Relaxed structures: Fm-3m Cu(110) on P4/ncc Sr3SiO5(101)

10 cells of Cu(110) on 1 of Sr3SiO5(101), with [001] along [010]; the film is strained by +1.5% and −3.3% in the plane and +1.6% along its normal. The learned potential PET-MAD placed the film on the substrate, for up to three pairs of terminations. DFT then relaxed up to 6 Å on each side of the interface, with the rest of the substrate held and the rest of the film rigid, and the same atoms of each slab alone.

The interface (Cu100O70Si14Sr42), relaxed in r2SCAN+rVV10:
226
Lattice="6.9025 0 0 0 12.8065 0 0 0 46.08" pbc="T T F"
O 0.039 10.204 6.88
O 4.913 7.38 6.964
O 1.435 1.945 7.072
Sr 4.877 10.963 7.364
Sr 1.24 4.508 7.611
O 2.392 6.673 7.625
O 6.032 0.419 7.657
Sr 0.262 8.153 7.733
Si 3.61 7.797 7.837
O 3.035 9.324 7.846
Si 0.074 1.722 7.944
O 6.032 3.084 7.872
Sr 1.332 11.625 8.039
Sr 3.732 1.694 8.081
Sr 4.837 5.219 8.345
O 3.433 12.399 9.047
O 2.819 3.827 9.291
O 0.006 5.536 9.401
O 4.115 7.47 9.38
O 0.599 1.483 9.491
O 5.654 10.284 9.681
O 0.731 8.526 10.348
Sr 2.15 6.468 10.406
Sr 5.641 12.787 10.401
O 4.463 2.217 10.62
Sr 3.366 9.832 10.563
Si 6.835 9.906 10.732
O 0.984 11.162 10.694
Si 3.455 3.498 10.778
Sr 6.849 3.432 10.877
Sr 2.138 0.495 11.14
O 4.251 4.858 11.181
Sr 5.6 7.003 11.18
O 2.375 3.058 11.925
O 3.451 7.875 12.08
O 6.178 9.651 12.221
O 4.176 12.027 12.243
O 0 0.997 12.384
O 1.076 5.813 12.539
Sr 4.731 1.924 13.31
O 6.178 3.948 13.315
Sr 1.28 8.327 13.31
Sr 3.451 5.429 13.645
O 2.375 10.541 13.611
Si 0 5.366 13.686
Sr 0 11.706 13.726
Si 3.451 11.769 13.686
O 5.826 6.595 13.76
O 2.726 0.381 14.056
Sr 1.28 2.405 14.061
Sr 4.731 8.808 14.061
O 4.527 11.322 14.832
O 3.451 3.332 14.987
O 0.725 5.108 15.128
O 2.726 7.484 15.15
O 0 9.26 15.291
O 5.826 1.27 15.446
Sr 5.623 3.784 16.217
Sr 2.172 10.187 16.217
O 0.725 12.211 16.222
O 4.527 5.997 16.518
Si 0 0.823 16.593
Sr 3.451 0.886 16.552
Sr 0 7.163 16.633
Si 3.451 7.226 16.593
O 1.076 2.051 16.667
Sr 2.172 4.265 16.968
O 4.176 8.644 16.963
Sr 5.623 10.668 16.968
O 2.375 6.779 17.739
O 3.451 11.595 17.894
O 6.178 0.565 18.035
O 4.176 2.941 18.057
O 0 4.717 18.198
O 1.076 9.534 18.353
Sr 4.731 5.644 19.124
O 6.178 7.668 19.129
Sr 1.28 12.048 19.124
O 2.375 1.454 19.425
Sr 0 2.62 19.54
Si 3.451 2.683 19.5
Si 0 9.086 19.5
Sr 3.451 9.15 19.459
O 5.826 10.315 19.574
O 2.726 4.101 19.87
Sr 1.28 6.125 19.875
Sr 4.731 12.528 19.875
O 4.527 2.236 20.646
O 3.451 7.052 20.801
O 0.725 8.828 20.942
O 2.726 11.204 20.964
O 0.013 0.216 21.068
O 5.82 4.975 21.381
Sr 2.172 1.104 22.008
O 0.807 3.183 21.999
Sr 5.618 7.522 22.054
Sr 3.404 4.59 22.33
O 4.466 9.698 22.396
Sr 6.854 10.9 22.424
Si 3.453 10.976 22.405
Si 0.055 4.548 22.474
O 1.082 5.821 22.573
O 4.226 12.398 22.651
Sr 5.687 1.601 22.762
Sr 2.233 8.073 22.762
O 4.072 6.565 23.64
O 2.358 10.669 23.575
O 3.441 2.449 23.84
O 6.389 4.218 23.982
O 0.978 0.586 24.052
O 6.884 8.504 24.053
O 6.06 11.491 24.741
Sr 1.396 2.897 25.102
Sr 3.558 12.771 25.099
Si 6.859 0.029 25.214
Sr 0.408 6.412 25.201
Si 3.629 6.44 25.204
Sr 4.801 9.32 25.211
O 5.825 1.287 25.413
O 2.751 5.055 25.381
O 2.661 7.745 25.462
Sr 4.735 3.506 25.655
Sr 1.228 9.952 25.695
O 5.004 6.489 26.074
O 3.33 10.832 26.534
O 0.86 12.435 26.496
Cu 2.726 4.546 27.93
Cu 6.105 7.085 27.927
Cu 2.86 1.967 28.008
Cu 6.33 1.971 27.988
Cu 2.882 7.158 27.963
Cu 2.833 12.194 27.968
Cu 6.451 12.163 28.007
Cu 6.381 4.51 28.057
Cu 3.034 9.704 28.076
Cu 6.234 9.587 28.151
Cu 4.559 3.27 29.139
Cu 1.099 5.882 29.139
Cu 1.122 8.364 29.13
Cu 4.596 0.682 29.151
Cu 1.136 3.226 29.194
Cu 4.523 5.762 29.228
Cu 1.173 0.705 29.28
Cu 4.555 8.341 29.326
Cu 1.141 10.866 29.298
Cu 4.654 11.006 29.3
Cu 2.88 1.977 30.527
Cu 6.285 1.978 30.481
Cu 2.814 4.527 30.472
Cu 6.302 4.545 30.518
Cu 2.817 7.082 30.489
Cu 6.301 7.077 30.488
Cu 2.858 9.646 30.53
Cu 2.86 12.22 30.506
Cu 6.333 12.244 30.518
Cu 6.302 9.647 30.59
Cu 1.13 0.709 31.809
Cu 4.582 0.7 31.783
Cu 1.119 3.251 31.763
Cu 4.572 3.267 31.756
Cu 1.123 5.807 31.773
Cu 4.556 5.815 31.788
Cu 1.121 8.367 31.772
Cu 4.572 8.36 31.822
Cu 1.134 10.945 31.82
Cu 4.571 10.939 31.816
Cu 2.855 1.98 33.085
Cu 6.295 1.986 33.074
Cu 2.847 4.529 33.076
Cu 6.296 4.536 33.077
Cu 2.838 7.096 33.07
Cu 6.305 7.086 33.079
Cu 2.843 9.653 33.088
Cu 6.307 9.658 33.103
Cu 2.856 12.23 33.081
Cu 6.298 12.226 33.078
Cu 1.123 0.695 34.369
Cu 4.575 0.695 34.369
Cu 1.123 3.256 34.369
Cu 4.575 3.256 34.369
Cu 1.123 5.818 34.369
Cu 4.575 5.818 34.369
Cu 1.123 8.379 34.369
Cu 4.575 8.379 34.369
Cu 1.123 10.94 34.369
Cu 4.575 10.94 34.369
Cu 2.849 1.976 35.625
Cu 6.3 1.976 35.625
Cu 2.849 4.537 35.625
Cu 6.3 4.537 35.625
Cu 2.849 7.098 35.625
Cu 6.3 7.098 35.625
Cu 2.849 9.66 35.625
Cu 6.3 9.66 35.625
Cu 2.849 12.221 35.625
Cu 6.3 12.221 35.625
Cu 1.123 0.697 36.884
Cu 4.575 0.697 36.884
Cu 1.123 3.258 36.884
Cu 4.575 3.258 36.884
Cu 1.123 5.819 36.884
Cu 4.575 5.819 36.884
Cu 1.123 8.38 36.884
Cu 4.575 8.38 36.884
Cu 1.123 10.942 36.884
Cu 4.575 10.942 36.884
Cu 2.848 1.974 38.185
Cu 6.299 1.974 38.185
Cu 2.848 4.535 38.185
Cu 6.299 4.535 38.185
Cu 2.848 7.097 38.185
Cu 6.299 7.097 38.185
Cu 2.848 9.658 38.185
Cu 6.299 9.658 38.185
Cu 2.848 12.219 38.185
Cu 6.299 12.219 38.185
Cu 1.122 0.692 39.356
Cu 4.573 0.692 39.356
Cu 1.122 3.254 39.356
Cu 4.573 3.254 39.356
Cu 1.122 5.815 39.356
Cu 4.573 5.815 39.356
Cu 1.122 8.376 39.356
Cu 4.573 8.376 39.356
Cu 1.122 10.938 39.356
Cu 4.573 10.938 39.356

The strained slab of Fm-3m Cu(110) alone (Cu100), relaxed in r2SCAN+rVV10:
100
Lattice="6.9025 0 0 0 12.8065 0 0 0 25.6" pbc="T T F"
Cu 2.824 1.993 7.095
Cu 6.275 1.993 7.095
Cu 2.824 4.554 7.095
Cu 6.275 4.554 7.095
Cu 2.824 7.116 7.095
Cu 6.275 7.116 7.095
Cu 2.824 9.677 7.095
Cu 6.275 9.677 7.095
Cu 2.824 12.238 7.095
Cu 6.275 12.238 7.095
Cu 1.099 0.712 8.274
Cu 4.55 0.712 8.274
Cu 1.099 3.274 8.274
Cu 4.55 3.274 8.274
Cu 1.099 5.835 8.274
Cu 4.55 5.835 8.274
Cu 1.099 8.396 8.274
Cu 4.55 8.396 8.274
Cu 1.099 10.958 8.274
Cu 4.55 10.958 8.274
Cu 2.824 1.993 9.583
Cu 6.275 1.993 9.583
Cu 2.824 4.554 9.583
Cu 6.275 4.554 9.583
Cu 2.824 7.116 9.583
Cu 6.275 7.116 9.583
Cu 2.824 9.677 9.583
Cu 6.275 9.677 9.583
Cu 2.824 12.238 9.583
Cu 6.275 12.238 9.583
Cu 1.099 0.713 10.853
Cu 4.55 0.713 10.853
Cu 1.099 3.274 10.853
Cu 4.55 3.274 10.853
Cu 1.099 5.835 10.853
Cu 4.55 5.835 10.853
Cu 1.099 8.396 10.853
Cu 4.55 8.396 10.853
Cu 1.099 10.958 10.853
Cu 4.55 10.958 10.853
Cu 2.824 1.993 12.151
Cu 6.276 1.993 12.151
Cu 2.824 4.554 12.151
Cu 6.276 4.554 12.151
Cu 2.824 7.116 12.151
Cu 6.276 7.116 12.151
Cu 2.824 9.677 12.151
Cu 6.276 9.677 12.151
Cu 2.824 12.238 12.151
Cu 6.276 12.238 12.151
Cu 1.099 0.712 13.432
Cu 4.55 0.712 13.432
Cu 1.099 3.274 13.432
Cu 4.55 3.274 13.432
Cu 1.099 5.835 13.432
Cu 4.55 5.835 13.432
Cu 1.099 8.396 13.432
Cu 4.55 8.396 13.432
Cu 1.099 10.958 13.432
Cu 4.55 10.958 13.432
Cu 2.824 1.993 14.689
Cu 6.275 1.993 14.689
Cu 2.824 4.554 14.689
Cu 6.275 4.554 14.689
Cu 2.824 7.116 14.689
Cu 6.275 7.116 14.689
Cu 2.824 9.677 14.689
Cu 6.275 9.677 14.689
Cu 2.824 12.238 14.689
Cu 6.275 12.238 14.689
Cu 1.099 0.714 15.948
Cu 4.55 0.714 15.948
Cu 1.099 3.275 15.948
Cu 4.55 3.275 15.948
Cu 1.099 5.836 15.948
Cu 4.55 5.836 15.948
Cu 1.099 8.398 15.948
Cu 4.55 8.398 15.948
Cu 1.099 10.959 15.948
Cu 4.55 10.959 15.948
Cu 2.823 1.991 17.249
Cu 6.274 1.991 17.249
Cu 2.823 4.553 17.249
Cu 6.274 4.553 17.249
Cu 2.823 7.114 17.249
Cu 6.274 7.114 17.249
Cu 2.823 9.675 17.249
Cu 6.274 9.675 17.249
Cu 2.823 12.237 17.249
Cu 6.274 12.237 17.249
Cu 1.097 0.71 18.42
Cu 4.548 0.71 18.42
Cu 1.097 3.271 18.42
Cu 4.548 3.271 18.42
Cu 1.097 5.832 18.42
Cu 4.548 5.832 18.42
Cu 1.097 8.394 18.42
Cu 4.548 8.394 18.42
Cu 1.097 10.955 18.42
Cu 4.548 10.955 18.42

The interface (Cu100O70Si14Sr42), relaxed in r2SCAN+rVV10:
226
Lattice="6.9025 0 0 0 12.8065 0 0 0 46.08" pbc="T T F"
O 3.534 3.871 6.777
O 4.79 8.494 7.018
O 1.488 1.2 7.149
Sr 1.462 4.569 7.303
O 2.409 6.963 7.609
Sr 4.686 11.008 7.651
O 5.939 0.323 7.769
Sr 3.76 1.854 7.847
Si 3.482 8.158 7.94
Si 0.165 1.524 8.012
O 6.424 3.02 7.994
O 2.616 9.567 8.147
Sr 4.738 5.146 8.185
Sr 0.108 8.036 8.208
Sr 1.379 11.719 8.418
O 6.867 5.875 9.25
O 3.454 12.253 9.255
O 4.155 7.676 9.373
O 2.54 3.96 9.503
O 0.629 1.247 9.583
O 5.985 10.261 9.569
Sr 2.205 6.45 10.436
Sr 5.593 0.062 10.488
O 4.439 2.294 10.568
O 0.827 8.516 10.574
Sr 0.039 3.459 10.702
Si 3.406 3.544 10.82
Sr 3.406 9.89 10.801
Si 0.044 9.915 10.866
O 1.066 11.172 10.951
O 4.243 4.891 11.223
Sr 5.581 6.952 11.228
Sr 2.171 0.564 11.28
O 2.375 3.058 11.992
O 3.451 7.875 12.147
O 6.178 9.651 12.288
O 4.176 12.027 12.31
O 0 0.997 12.451
O 1.076 5.813 12.606
Sr 4.731 1.924 13.377
O 6.178 3.948 13.382
Sr 1.28 8.327 13.377
Sr 3.451 5.429 13.712
O 2.375 10.541 13.678
Si 0 5.366 13.753
O 5.826 6.595 13.827
Sr 0 11.706 13.793
Si 3.451 11.769 13.753
O 2.726 0.381 14.123
Sr 1.28 2.405 14.128
Sr 4.731 8.808 14.128
O 4.527 11.322 14.899
O 3.451 3.332 15.054
O 0.725 5.108 15.195
O 2.726 7.484 15.217
O 0 9.26 15.358
O 5.826 1.27 15.513
Sr 5.623 3.784 16.284
Sr 2.172 10.187 16.284
O 0.725 12.211 16.29
Sr 3.451 0.886 16.619
O 4.527 5.997 16.585
Si 0 0.823 16.66
O 1.076 2.051 16.734
Sr 0 7.163 16.7
Si 3.451 7.226 16.66
Sr 2.172 4.265 17.035
O 4.176 8.644 17.03
Sr 5.623 10.668 17.035
O 2.375 6.779 17.806
O 3.451 11.595 17.961
O 6.178 0.565 18.102
O 4.176 2.941 18.124
O 0 4.717 18.265
O 1.076 9.534 18.42
Sr 4.731 5.644 19.191
O 6.178 7.668 19.197
Sr 1.28 12.048 19.191
O 2.375 1.454 19.492
Sr 3.451 9.15 19.526
Sr 0 2.62 19.607
Si 3.451 2.683 19.567
Si 0 9.086 19.567
O 5.826 10.315 19.641
O 2.726 4.101 19.937
Sr 1.28 6.125 19.942
Sr 4.731 12.528 19.942
O 4.527 2.236 20.713
O 3.451 7.052 20.869
O 0.725 8.828 21.009
O 2.726 11.204 21.031
O 0.01 0.22 21.08
O 5.889 4.948 21.294
Sr 5.652 7.509 22.04
Sr 2.186 1.065 22.079
O 0.883 3.172 22.093
Sr 3.45 4.62 22.448
O 4.508 9.678 22.404
Si 0.04 4.52 22.467
Si 3.488 10.945 22.468
Sr 6.844 10.982 22.509
O 1.037 5.807 22.645
O 4.301 12.336 22.741
Sr 5.677 1.61 22.804
Sr 2.193 8.042 22.811
O 4.141 6.729 23.684
O 2.47 10.597 23.709
O 0.714 0.499 23.912
O 6.164 4.143 23.851
O 3.514 2.167 24.051
O 6.848 8.492 24.105
O 6.094 11.411 25.033
Sr 1.332 2.841 25.085
O 2.794 4.961 25.069
Sr 4.801 9.151 25.061
Si 3.58 6.386 25.18
Sr 3.736 0 25.267
Sr 0.359 6.224 25.308
Si 0.122 12.736 25.328
O 2.567 7.641 25.483
Sr 1.165 9.793 25.735
Sr 4.76 3.531 25.772
O 6.09 1.188 25.859
O 4.904 6.347 26.122
O 1.451 12.305 26.173
O 0.262 4.212 26.708
Cu 1.957 4.233 27.935
Cu 5.811 1.531 27.971
Cu 5.572 6.841 27.983
Cu 2.219 11.932 28.036
Cu 2.293 1.701 28.109
Cu 2.316 6.883 28.101
Cu 5.662 9.369 28.148
Cu 5.741 11.824 28.128
Cu 5.992 4.257 28.214
Cu 2.384 9.368 28.278
Cu 4.027 2.994 29.105
Cu 4.011 0.391 29.214
Cu 3.95 5.438 29.223
Cu 0.502 8.095 29.209
Cu 0.56 10.609 29.329
Cu 3.998 10.696 29.324
Cu 0.557 0.368 29.355
Cu 0.568 2.841 29.414
Cu 0.597 5.655 29.379
Cu 4.029 8.076 29.403
Cu 5.669 1.678 30.529
Cu 2.281 4.22 30.542
Cu 2.337 1.66 30.604
Cu 5.717 4.24 30.595
Cu 2.309 6.818 30.608
Cu 5.705 6.776 30.555
Cu 2.289 11.928 30.58
Cu 5.735 11.926 30.619
Cu 2.271 9.355 30.68
Cu 5.734 9.372 30.65
Cu 4.002 2.965 31.845
Cu 0.538 8.064 31.85
Cu 0.552 0.416 31.881
Cu 4.016 0.395 31.865
Cu 0.557 2.953 31.881
Cu 0.563 5.508 31.878
Cu 3.996 5.518 31.87
Cu 4.02 8.08 31.914
Cu 4.007 10.644 31.887
Cu 0.557 10.654 31.894
Cu 5.728 1.686 33.148
Cu 2.289 1.68 33.169
Cu 2.289 4.237 33.16
Cu 5.726 4.239 33.158
Cu 2.273 6.8 33.165
Cu 5.74 6.795 33.156
Cu 2.275 9.36 33.193
Cu 5.744 9.362 33.193
Cu 2.282 11.93 33.163
Cu 5.733 11.929 33.175
Cu 0.557 0.399 34.455
Cu 4.008 0.399 34.455
Cu 0.557 2.96 34.455
Cu 4.008 2.96 34.455
Cu 0.557 5.521 34.455
Cu 4.008 5.521 34.455
Cu 0.557 8.083 34.455
Cu 4.008 8.083 34.455
Cu 0.557 10.644 34.455
Cu 4.008 10.644 34.455
Cu 2.282 1.679 35.711
Cu 5.734 1.679 35.711
Cu 2.282 4.241 35.711
Cu 5.734 4.241 35.711
Cu 2.282 6.802 35.711
Cu 5.734 6.802 35.711
Cu 2.282 9.363 35.711
Cu 5.734 9.363 35.711
Cu 2.282 11.925 35.711
Cu 5.734 11.925 35.711
Cu 0.557 0.4 36.971
Cu 4.008 0.4 36.971
Cu 0.557 2.962 36.971
Cu 4.008 2.962 36.971
Cu 0.557 5.523 36.971
Cu 4.008 5.523 36.971
Cu 0.557 8.084 36.971
Cu 4.008 8.084 36.971
Cu 0.557 10.645 36.971
Cu 4.008 10.645 36.971
Cu 2.281 1.678 38.272
Cu 5.733 1.678 38.272
Cu 2.281 4.239 38.272
Cu 5.733 4.239 38.272
Cu 2.281 6.8 38.272
Cu 5.733 6.8 38.272
Cu 2.281 9.362 38.272
Cu 5.733 9.362 38.272
Cu 2.281 11.923 38.272
Cu 5.733 11.923 38.272
Cu 0.555 0.396 39.443
Cu 4.006 0.396 39.443
Cu 0.555 2.957 39.443
Cu 4.006 2.957 39.443
Cu 0.555 5.519 39.443
Cu 4.006 5.519 39.443
Cu 0.555 8.08 39.443
Cu 4.006 8.08 39.443
Cu 0.555 10.641 39.443
Cu 4.006 10.641 39.443
